Relaxed structures: I4/mcm Ir3Si(001) on Fm-3m Cu(110)

2 cells of Ir3Si(001) on 6 of Cu(110), with [100] along [1-10]; the film is strained by +2.4% and −3.4% in the plane and +0.5% along its normal. The learned potential PET-MAD placed the film on the substrate, for up to three pairs of terminations. DFT then relaxed up to 6 Å on each side of the interface, with the rest of the substrate held and the rest of the film rigid, and the same atoms of each slab alone.

The interface (60 Cu, 36 Ir and 12 Si atoms), relaxed in r2SCAN+rVV10:
108
Lattice="5.0479 0 0 0 10.7081 0 0 0 38.4" pbc="T T F"
Cu 1.266 1.783 7.695
Cu 3.789 1.783 7.695
Cu 1.266 5.352 7.695
Cu 3.789 5.352 7.695
Cu 1.266 8.921 7.695
Cu 3.789 8.921 7.695
Cu 0.004 3.568 8.83
Cu 2.528 3.568 8.83
Cu 0.004 7.137 8.83
Cu 2.528 7.137 8.83
Cu 0.004 10.706 8.83
Cu 2.528 10.706 8.83
Cu 1.267 1.785 10.128
Cu 3.791 1.785 10.128
Cu 1.267 5.354 10.128
Cu 3.791 5.354 10.128
Cu 1.267 8.924 10.128
Cu 3.791 8.924 10.128
Cu 0.001 0 11.363
Cu 2.525 0 11.363
Cu 0.001 3.569 11.363
Cu 2.525 3.569 11.363
Cu 0.001 7.139 11.363
Cu 2.525 7.139 11.363
Cu 1.262 1.785 12.601
Cu 3.786 1.785 12.601
Cu 1.262 5.354 12.601
Cu 3.786 5.354 12.601
Cu 1.262 8.924 12.601
Cu 3.786 8.924 12.601
Cu 2.522 7.135 13.84
Cu 5.047 7.134 13.85
Cu -0.001 0.041 13.87
Cu 2.526 0.044 13.888
Cu 2.518 3.541 13.885
Cu 5.044 3.543 13.873
Cu 1.255 5.303 15.107
Cu 3.77 5.302 15.106
Cu 1.27 8.982 15.079
Cu 3.787 8.976 15.08
Cu 1.262 1.799 15.183
Cu 3.776 1.801 15.181
Cu 2.516 7.139 16.261
Cu 5.043 7.14 16.271
Cu 0 0.077 16.395
Cu 5.035 3.525 16.415
Cu 2.527 0.081 16.484
Cu 2.505 3.519 16.489
Cu 3.753 8.846 17.508
Cu 1.189 8.863 17.507
Cu 1.273 5.471 17.581
Cu 3.842 5.47 17.579
Cu 3.775 1.836 17.998
Cu 1.297 1.716 18.062
Cu 2.494 7.2 18.74
Cu 0.144 3.751 18.782
Cu 4.896 10.507 18.768
Cu 2.624 3.952 18.907
Cu 5.028 7.22 18.9
Cu 2.426 10.262 18.938
Ir 0.954 5.482 20.592
Ir 3.488 0.954 20.728
Ir 3.48 6.181 20.747
Ir 4.09 8.939 20.672
Ir 1.551 2.799 20.835
Ir 1.565 8.251 20.781
Ir 0.953 0.221 20.886
Ir 4.088 3.542 20.937
Ir 2.456 4.589 22.739
Si 0.045 4.699 22.724
Si 2.503 7.179 22.692
Ir 5.018 7.229 22.688
Ir 2.549 9.91 22.735
Si 4.982 9.857 22.723
Si 2.515 1.798 22.761
Ir 5.007 1.854 22.791
Ir 4.084 0.184 24.742
Ir 1.565 0.868 24.747
Ir 3.405 2.876 24.716
Ir 0.875 3.562 24.716
Ir 4.065 5.543 24.72
Ir 1.547 6.247 24.726
Ir 3.428 8.204 24.697
Ir 0.9 8.913 24.699
Ir 5.043 1.869 26.721
Si 2.46 1.962 26.716
Ir 2.452 4.537 26.72
Si 5.026 4.623 26.716
Ir 5.043 7.223 26.721
Si 2.46 7.316 26.716
Ir 2.452 9.891 26.72
Si 5.026 9.977 26.716
Ir 3.429 0.893 28.629
Ir 4.055 3.568 28.639
Ir 3.429 6.247 28.629
Ir 4.055 8.922 28.639
Ir 0.904 0.213 28.774
Ir 1.534 2.891 28.787
Ir 0.904 5.567 28.774
Ir 1.534 8.245 28.787
Si 2.344 1.676 30.738
Ir 4.853 1.931 30.697
Si 0.099 4.342 30.734
Ir 2.635 4.623 30.698
Si 2.344 7.03 30.738
Ir 4.853 7.285 30.697
Si 0.099 9.697 30.734
Ir 2.635 9.977 30.698

The strained slab of I4/mcm Ir3Si(001) alone (36 Ir and 12 Si atoms), relaxed in r2SCAN+rVV10:
48
Lattice="5.0479 0 0 0 10.7081 0 0 0 23.04" pbc="T T F"
Ir 0.872 0.168 6.545
Ir 3.4 0.951 6.529
Ir 4.098 3.627 6.543
Ir 0.872 5.522 6.545
Ir 3.4 6.305 6.528
Ir 4.098 8.981 6.543
Ir 1.578 2.846 6.56
Ir 1.578 8.2 6.56
Si 2.477 1.856 8.491
Ir 4.989 1.907 8.48
Ir 2.478 4.597 8.48
Si 4.997 4.579 8.491
Si 2.477 7.209 8.491
Ir 4.989 7.262 8.48
Si 4.997 9.933 8.491
Ir 2.478 9.951 8.48
Ir 4.059 0.218 10.47
Ir 1.538 0.907 10.477
Ir 3.399 2.894 10.456
Ir 0.872 3.585 10.463
Ir 4.059 5.572 10.47
Ir 1.538 6.261 10.477
Ir 3.399 8.248 10.456
Ir 0.872 8.939 10.463
Ir 5.026 1.896 12.47
Si 2.443 1.988 12.466
Ir 2.434 4.564 12.47
Si 5.009 4.649 12.465
Ir 5.026 7.25 12.47
Si 2.443 7.342 12.466
Ir 2.434 9.918 12.47
Si 5.009 10.004 12.465
Ir 3.412 0.919 14.379
Ir 4.037 3.594 14.389
Ir 3.412 6.273 14.379
Ir 4.037 8.948 14.389
Ir 0.887 0.239 14.523
Ir 1.516 2.917 14.537
Ir 0.887 5.593 14.523
Ir 1.516 8.271 14.537
Ir 4.835 1.957 16.447
Ir 2.617 4.65 16.448
Ir 4.835 7.311 16.447
Ir 2.617 10.004 16.448
Si 2.326 1.702 16.488
Si 0.082 4.369 16.483
Si 2.326 7.056 16.488
Si 0.082 9.723 16.483

The interface (60 Cu, 36 Ir and 12 Si atoms), relaxed in r2SCAN+rVV10:
108
Lattice="5.0479 0 0 0 10.7081 0 0 0 35.84" pbc="T T F"
Cu 1.266 1.783 6.52
Cu 3.789 1.783 6.52
Cu 1.266 5.352 6.52
Cu 3.789 5.352 6.52
Cu 1.266 8.921 6.52
Cu 3.789 8.921 6.52
Cu 0.004 3.568 7.655
Cu 2.528 3.568 7.655
Cu 0.004 7.137 7.655
Cu 2.528 7.137 7.655
Cu 0.004 10.706 7.655
Cu 2.528 10.706 7.655
Cu 1.267 1.785 8.952
Cu 3.791 1.785 8.952
Cu 1.267 5.354 8.952
Cu 3.791 5.354 8.952
Cu 1.267 8.924 8.952
Cu 3.791 8.924 8.952
Cu 0.001 0 10.187
Cu 2.525 0 10.187
Cu 0.001 3.569 10.187
Cu 2.525 3.569 10.187
Cu 0.001 7.139 10.187
Cu 2.525 7.139 10.187
Cu 1.262 1.785 11.426
Cu 3.786 1.785 11.426
Cu 1.262 5.354 11.426
Cu 3.786 5.354 11.426
Cu 1.262 8.924 11.426
Cu 3.786 8.924 11.426
Cu 2.521 3.567 12.664
Cu 5.044 3.567 12.664
Cu 2.526 7.18 12.701
Cu 5.041 7.18 12.703
Cu 0.002 10.668 12.701
Cu 2.516 10.668 12.702
Cu 1.257 1.722 13.913
Cu 3.778 1.725 13.911
Cu 1.255 5.41 13.906
Cu 3.782 5.414 13.906
Cu 1.257 8.925 14.018
Cu 3.781 8.924 14.019
Cu 2.515 3.571 15.078
Cu 5.038 3.562 15.078
Cu 2.508 7.195 15.272
Cu 5.046 7.202 15.285
Cu 2.522 10.646 15.283
Cu 5.034 10.652 15.275
Cu 1.258 1.885 16.348
Cu 3.782 5.261 16.328
Cu 3.765 1.897 16.378
Cu 1.241 5.243 16.362
Cu 3.771 8.878 16.823
Cu 1.247 8.952 16.822
Cu 2.515 0.316 17.698
Cu 5.029 0.336 17.678
Cu 2.518 3.612 17.665
Cu 5.026 3.554 17.665
Cu 2.504 6.782 17.684
Cu 5.042 6.796 17.713
Ir 3.708 2.063 19.363
Si 1.218 2.325 19.393
Ir 1.209 5.043 19.387
Si 3.768 4.995 19.357
Ir 3.759 7.996 19.528
Ir 1.243 9.838 19.518
Si 1.319 7.508 19.602
Si 3.839 10.346 19.604
Ir 0.302 1.236 21.394
Ir 2.151 3.227 21.419
Ir 4.665 3.922 21.376
Ir 2.826 5.913 21.42
Ir 2.793 0.549 21.495
Ir 0.273 6.598 21.488
Ir 2.172 8.558 21.697
Ir 4.694 9.299 21.689
Ir 3.776 2.263 23.44
Ir 1.24 4.888 23.442
Si 1.237 2.219 23.459
Si 3.773 4.91 23.456
Si 1.177 7.479 23.546
Ir 3.777 7.531 23.535
Ir 1.246 10.327 23.534
Si 3.703 10.371 23.546
Ir 4.726 0.558 25.5
Ir 2.202 1.236 25.495
Ir 0.31 3.234 25.505
Ir 2.834 3.915 25.501
Ir 4.726 5.912 25.5
Ir 2.202 6.59 25.495
Ir 0.31 8.588 25.505
Ir 2.834 9.269 25.501
Si 1.258 2.23 27.464
Ir 3.776 2.23 27.475
Ir 1.259 4.916 27.474
Si 3.781 4.915 27.466
Si 1.258 7.584 27.464
Ir 3.776 7.584 27.475
Ir 1.259 10.27 27.474
Si 3.781 10.269 27.466
Ir 2.856 0.523 29.412
Ir 0.331 1.266 29.407
Ir 2.174 3.201 29.407
Ir 4.698 3.944 29.407
Ir 2.856 5.877 29.412
Ir 0.331 6.62 29.407
Ir 2.174 8.555 29.407
Ir 4.698 9.298 29.407

The strained slab of I4/mcm Ir3Si(001) alone (36 Ir and 12 Si atoms), relaxed in r2SCAN+rVV10:
48
Lattice="5.0479 0 0 0 10.7081 0 0 0 23.04" pbc="T T F"
Ir 3.789 1.863 6.618
Si 1.179 2.319 6.571
Ir 1.314 4.916 6.591
Si 3.812 5.085 6.614
Si 1.296 7.411 6.614
Ir 3.844 7.587 6.591
Si 3.699 10.18 6.572
Ir 1.261 10.637 6.619
Ir 2.218 3.219 8.516
Ir 4.717 3.893 8.511
Ir 2.194 8.611 8.508
Ir 4.742 9.284 8.518
Ir 2.84 0.533 8.738
Ir 0.316 1.262 8.739
Ir 2.861 5.92 8.653
Ir 0.338 6.583 8.654
Si 1.31 2.347 10.61
Ir 3.77 2.278 10.606
Si 3.813 4.845 10.59
Ir 1.245 4.88 10.572
Ir 3.77 7.624 10.572
Si 1.288 7.665 10.589
Ir 1.244 10.226 10.607
Si 3.835 10.163 10.611
Ir 4.703 0.559 12.597
Ir 2.179 1.237 12.592
Ir 0.287 3.235 12.602
Ir 2.811 3.916 12.597
Ir 4.703 5.913 12.597
Ir 2.179 6.591 12.592
Ir 0.287 8.589 12.602
Ir 2.811 9.27 12.597
Si 1.235 2.231 14.561
Ir 3.753 2.231 14.571
Ir 1.236 4.917 14.571
Si 3.758 4.916 14.562
Si 1.235 7.585 14.561
Ir 3.753 7.585 14.571
Ir 1.236 10.271 14.571
Si 3.758 10.27 14.562
Ir 2.833 0.524 16.508
Ir 0.308 1.267 16.503
Ir 2.151 3.202 16.503
Ir 4.675 3.945 16.503
Ir 2.833 5.878 16.508
Ir 0.308 6.621 16.503
Ir 2.151 8.556 16.503
Ir 4.675 9.299 16.503
